Relaxed structures from a DFT study of interstitial C at the asymmetric 52.2° grain boundary (3 -4 0)/(2 -11 10) (Σ75) in bcc Mo

They can include metastable forms and reference structures, such as a clean host or a free molecule. Learned potentials proposed many of the starting structures, and made any amorphous part.

The boundary with its guest (C2Mo294), relaxed in r2SCAN:
296
Lattice="9.4523 0 -0.0034 -3.1508 15.7539 -0.0049 2.8581 -0.9229 31.4081" pbc="T T T"
Mo -1.575 7.877 0
Mo 1.569 7.873 -0.001
Mo 4.721 7.869 0.002
Mo 0.024 5.668 0.31
Mo 3.176 5.665 0.308
Mo 6.329 5.667 0.307
Mo 1.609 3.46 0.613
Mo 4.761 3.456 0.621
Mo 7.911 3.469 0.619
Mo 3.168 1.246 0.934
Mo 0.011 1.251 0.932
Mo 6.312 1.255 0.933
Mo -1.593 14.8 1.274
Mo 1.554 14.811 1.282
Mo 4.704 14.813 1.272
Mo -0.044 12.618 1.598
Mo 3.106 12.623 1.596
Mo 6.26 12.616 1.595
Mo -1.62 10.395 1.904
Mo 1.534 10.422 1.882
Mo 4.689 10.421 1.892
Mo -0.008 8.18 2.191
Mo 3.157 8.182 2.18
Mo 6.291 8.175 2.203
Mo 1.616 5.965 2.526
Mo 4.762 5.98 2.527
Mo 7.913 5.996 2.543
Mo 0.055 3.797 2.811
Mo 3.209 3.797 2.803
Mo 6.361 3.81 2.814
Mo 1.613 1.559 3.092
Mo 4.765 1.561 3.114
Mo 7.905 1.557 3.118
Mo -0.048 15.096 3.528
Mo 3.094 15.114 3.526
Mo 6.254 15.108 3.493
Mo -1.657 12.926 3.819
Mo 1.49 12.98 3.832
Mo 4.645 12.974 3.809
Mo -0.065 10.739 4.064
Mo 3.08 10.743 4.082
Mo 6.198 10.734 4.081
Mo 1.657 8.474 4.268
Mo 4.676 8.487 4.359
Mo 7.83 8.469 4.409
Mo 0.095 6.232 4.817
Mo 3.219 6.274 4.793
Mo 6.359 6.265 4.801
Mo 1.712 4.091 5.031
Mo 4.849 4.108 5.011
Mo 8.014 4.113 5.029
Mo 0.131 1.878 5.172
Mo 3.27 1.876 5.178
Mo 6.408 1.897 5.2
Mo -1.741 15.393 5.744
Mo 4.517 15.378 5.853
Mo 1.38 15.393 6.025
Mo 2.909 13.26 6.115
Mo 6.097 13.298 6.091
Mo 7.694 10.969 6.21
Mo 1.415 11.064 6.202
Mo 4.536 11.137 6.217
Mo -0.245 13.256 6.161
Mo 0.299 8.704 6.29
C 7.797 8.734 6.535
Mo 5.855 8.695 6.617
Mo 3.174 8.746 6.684
Mo 8.205 1.892 7.227
Mo 3.442 4.227 7.242
Mo 4.894 6.4 7.195
Mo 8.111 6.638 7.221
Mo 1.969 1.896 7.271
Mo 5.14 2.168 7.335
Mo 0.274 4.172 7.268
Mo 6.667 4.399 7.292
Mo 1.803 6.338 7.297
Mo 1.207 8.88 8.483
Mo 7.919 9.517 8.459
Mo 5.245 10.313 8.536
Mo 2.678 11.122 8.471
Mo -0.008 11.741 8.52
Mo 6.851 12.461 8.502
Mo 4.237 13.297 8.5
Mo 1.524 13.98 8.601
Mo -1.114 14.742 8.618
Mo 5.719 15.457 8.743
Mo 6.193 0.36 8.98
Mo 3.488 1.1 9.234
Mo 0.729 1.975 9.426
Mo 7.588 2.762 9.464
Mo 4.967 3.444 9.576
Mo 2.304 4.151 9.581
Mo 9.14 4.975 9.648
Mo 6.528 5.665 9.728
Mo 3.947 6.348 9.748
Mo 1.397 7.008 10.15
Mo 8.276 7.777 10.215
Mo 5.646 8.485 10.231
Mo 3.111 9.29 10.454
Mo 0.457 10.084 10.629
Mo 7.292 10.797 10.677
Mo 4.672 11.544 10.722
Mo 2.04 12.289 10.779
Mo -0.613 13.006 10.825
Mo 6.218 13.747 10.886
Mo 3.583 14.466 10.99
Mo 0.923 15.16 11.123
Mo 1.418 0.141 11.258
Mo 8.211 0.874 11.367
Mo 5.584 1.608 11.483
Mo 2.94 2.339 11.618
Mo 9.755 3.101 11.733
Mo 7.131 3.836 11.809
Mo 4.498 4.574 11.888
Mo 1.895 5.281 12.02
Mo 8.714 6.02 12.149
Mo 6.112 6.756 12.209
Mo 3.52 7.499 12.349
Mo 0.907 8.238 12.508
Mo 7.731 8.98 12.592
Mo 5.147 9.717 12.697
Mo 2.545 10.469 12.804
Mo -0.093 11.223 12.909
Mo 6.727 11.961 12.986
Mo 4.102 12.685 13.071
Mo 1.463 13.412 13.164
Mo -1.177 14.148 13.263
Mo 5.636 14.871 13.363
Mo 6.147 -0.159 13.472
Mo 3.513 0.576 13.585
Mo 10.318 1.303 13.693
Mo 7.681 2.036 13.8
Mo 5.057 2.775 13.904
Mo 2.435 3.509 14.013
Mo 9.253 4.246 14.119
Mo 6.626 4.982 14.222
Mo 4.022 5.72 14.323
Mo 1.408 6.453 14.448
Mo 8.236 7.191 14.555
Mo 5.626 7.934 14.66
Mo 3.024 8.676 14.776
Mo 0.402 9.417 14.884
Mo 7.228 10.156 14.991
Mo 4.612 10.895 15.091
Mo 1.991 11.632 15.196
Mo -0.64 12.366 15.295
Mo 6.18 13.098 15.397
Mo 3.546 13.829 15.492
Mo 0.911 14.558 15.598
Mo 7.725 15.286 15.696
Mo 8.238 0.261 15.811
Mo 5.602 0.99 15.916
Mo 2.969 1.721 16.012
Mo 9.788 2.453 16.114
Mo 7.157 3.187 16.213
Mo 4.536 3.924 16.318
Mo 1.92 4.663 16.418
Mo 8.746 5.402 16.525
Mo 6.124 6.143 16.633
Mo 3.523 6.885 16.749
Mo 0.912 7.628 16.854
Mo 7.74 8.366 16.961
Mo 5.126 9.099 17.086
Mo 2.522 9.837 17.186
Mo -0.104 10.573 17.29
Mo 6.714 11.31 17.395
Mo 4.091 12.044 17.504
Mo 1.467 12.783 17.609
Mo -1.169 13.516 17.716
Mo 5.635 14.243 17.824
Mo 3.001 14.978 17.936
Mo 3.512 -0.052 18.046
Mo 10.325 0.671 18.145
Mo 7.685 1.407 18.244
Mo 5.047 2.134 18.338
Mo 2.422 2.858 18.423
Mo 9.241 3.596 18.5
Mo 6.604 4.35 18.604
Mo 4.001 5.101 18.712
Mo 1.417 5.839 18.817
Mo 8.241 6.581 18.901
Mo 5.628 7.32 19.06
Mo 3.037 8.063 19.199
Mo 0.434 8.799 19.26
Mo 7.254 9.538 19.389
Mo 4.651 10.245 19.521
Mo 2.018 10.983 19.6
Mo -0.606 11.718 19.676
Mo 6.208 12.48 19.79
Mo 3.564 13.211 19.926
Mo 0.938 13.945 20.042
Mo 7.73 14.678 20.151
Mo 8.226 -0.341 20.286
Mo 5.565 0.353 20.419
Mo 2.931 1.072 20.522
Mo 9.761 1.813 20.584
Mo 7.108 2.53 20.63
Mo 4.476 3.275 20.687
Mo 1.857 4.022 20.732
Mo 8.692 4.735 20.78
Mo 6.037 5.529 20.955
Mo 3.502 6.334 21.178
Mo 0.873 7.042 21.194
Mo 7.751 7.811 21.259
Mo 5.201 8.471 21.661
Mo 2.621 9.154 21.681
Mo 0.008 9.844 21.761
Mo 6.844 10.668 21.828
Mo 4.182 11.375 21.832
Mo 1.56 12.057 21.945
Mo 8.419 12.844 21.983
Mo 5.661 13.719 22.175
Mo 2.955 14.459 22.429
Mo 3.429 -0.638 22.666
Mo 10.262 0.077 22.791
Mo 7.625 0.839 22.808
Mo 4.912 1.522 22.909
Mo 2.297 2.358 22.907
Mo 9.156 3.078 22.889
Mo 6.47 3.697 22.938
Mo 3.903 4.506 22.873
Mo 1.23 5.302 22.95
Mo 7.941 5.939 22.926
Mo 7.345 8.481 24.112
Mo 2.481 10.42 24.116
Mo 8.875 10.647 24.141
Mo 4.008 12.651 24.074
Mo 7.18 12.923 24.138
Mo 1.037 8.181 24.187
Mo 4.255 8.419 24.214
Mo 5.707 10.591 24.167
Mo 0.943 12.927 24.182
Mo 5.974 6.073 24.725
Mo 3.294 6.124 24.792
C 1.362 6.096 24.865
Mo 8.849 6.115 25.119
Mo 9.393 1.563 25.248
Mo 4.613 3.682 25.192
Mo 1.454 3.85 25.199
Mo 7.734 3.755 25.207
Mo 3.051 1.521 25.317
Mo 6.239 1.559 25.294
Mo 7.768 -0.574 25.384
Mo 4.631 -0.559 25.555
Mo 10.89 -0.574 25.665
Mo 2.74 12.922 26.209
Mo 5.878 12.943 26.231
Mo 9.018 12.941 26.236
Mo 1.134 10.706 26.379
Mo 4.299 10.711 26.397
Mo 7.437 10.728 26.378
Mo 5.93 8.545 26.616
Mo 2.789 8.554 26.608
Mo 9.053 8.587 26.592
Mo 1.318 6.35 27
Mo 4.473 6.332 27.05
Mo 7.491 6.345 27.141
Mo 2.951 4.085 27.328
Mo 6.068 4.076 27.327
Mo 9.213 4.08 27.345
Mo 4.504 1.845 27.6
Mo 7.659 1.839 27.577
Mo 10.806 1.893 27.59
Mo 2.895 -0.289 27.915
Mo 6.054 -0.295 27.883
Mo 9.196 -0.277 27.881
Mo 1.243 13.262 28.291
Mo 4.383 13.258 28.295
Mo 7.535 13.26 28.317
Mo 2.787 11.009 28.594
Mo 5.94 11.022 28.605
Mo 9.093 11.022 28.598
Mo 1.235 8.823 28.866
Mo 4.386 8.839 28.882
Mo 7.533 8.854 28.883
Mo 2.858 6.644 29.206
Mo 5.991 6.637 29.229
Mo 9.156 6.639 29.218
Mo 4.459 4.398 29.517
Mo 7.614 4.397 29.527
Mo 10.769 4.424 29.505
Mo 2.888 2.203 29.814
Mo 6.043 2.196 29.813
Mo 9.193 2.201 29.811
Mo 4.444 0.006 30.136
Mo 7.594 0.008 30.127
Mo 10.741 0.019 30.135
Mo 2.836 13.564 30.476
Mo 5.981 13.573 30.475
Mo 9.137 13.568 30.477
Mo 1.238 11.35 30.79
Mo 4.388 11.363 30.788
Mo 7.54 11.359 30.796
Mo 2.82 9.152 31.102
Mo 5.972 9.154 31.101
Mo 9.124 9.151 31.099
